Relaxed crystal structures

LiNiCu2 (Cmmm), relaxed in r2SCAN:
{"group": "Cmmm", "cell": {"a": 5.082, "b": 6.92, "c": 2.532}, "sites": [["Li", "2a", 0, 0, 0], ["Ni", "2b", 0.5, 0, 0], ["Cu", "4f", 0.25, 0.25, 0.5]]}

LiCu3 (Cmmm), relaxed in r2SCAN:
{"group": "Cmmm", "cell": {"a": 5.072, "b": 7.265, "c": 2.521}, "sites": [["Li", "2a", 0, 0, 0], ["Cu", "2b", 0.5, 0, 0], ["Cu", "4f", 0.25, 0.25, 0.5]]}

CaCu5In (R-3m), relaxed in r2SCAN:
{"group": "R-3m", "cell": {"a": 4.996, "c": 30.035}, "sites": [["Ca", "3a", 0, 0, 0], ["Ca", "3b", 0, 0, 0.5], ["Cu", "6c", 0, 0, 0.1662], ["Cu", "6c", 0, 0, 0.302], ["Cu", "18h", 0.166, 0.834, 0.9011], ["In", "6c", 0, 0, 0.3896]]}

CaCu5In (Pnma), relaxed in r2SCAN:
{"group": "Pnma", "cell": {"a": 8.273, "b": 5.006, "c": 10.432}, "sites": [["Ca", "4c", 0.2546, 0.25, 0.5624], ["In", "4c", 0.1383, 0.25, 0.8638], ["Cu", "8d", 0.0683, 0.5005, 0.3139], ["Cu", "4c", 0.3153, 0.25, 0.2424], ["Cu", "4c", 0.0542, 0.25, 0.1088], ["Cu", "4c", 0.4165, 0.25, 0.0171]]}

CaSc2Cu9 (R-3m), relaxed in r2SCAN:
{"group": "R-3m", "cell": {"a": 5.019, "c": 24.203}, "sites": [["Ca", "3a", 0, 0, 0], ["Sc", "6c", 0, 0, 0.1439], ["Cu", "3b", 0, 0, 0.5], ["Cu", "6c", 0, 0, 0.3328], ["Cu", "18h", 0.1657, 0.8343, 0.2488]]}

Cu13Ge2 (P-1), relaxed in PBEsol:
{"group": "P-1", "cell": {"a": 4.42, "b": 6.272, "c": 6.797, "alpha": 71.28, "beta": 83.51, "gamma": 89.08}, "sites": [["Cu", "1a", 0, 0, 0], ["Cu", "2i", 0.1382, 0.2664, 0.2], ["Cu", "2i", 0.2026, 0.4047, 0.8084], ["Cu", "2i", 0.271, 0.5324, 0.3965], ["Cu", "2i", 0.3339, 0.6656, 0.9984], ["Cu", "2i", 0.3913, 0.8003, 0.5998], ["Cu", "2i", 0.4648, 0.9335, 0.1946], ["Ge", "2i", 0.0772, 0.1457, 0.6088]]}

LaSc2Cu9 (R-3m), relaxed in r2SCAN:
{"group": "R-3m", "cell": {"a": 5.097, "c": 24.193}, "sites": [["La", "3a", 0, 0, 0], ["Sc", "6c", 0, 0, 0.148], ["Cu", "3b", 0, 0, 0.5], ["Cu", "6c", 0, 0, 0.3322], ["Cu", "18h", 0.1665, 0.8335, 0.248]]}
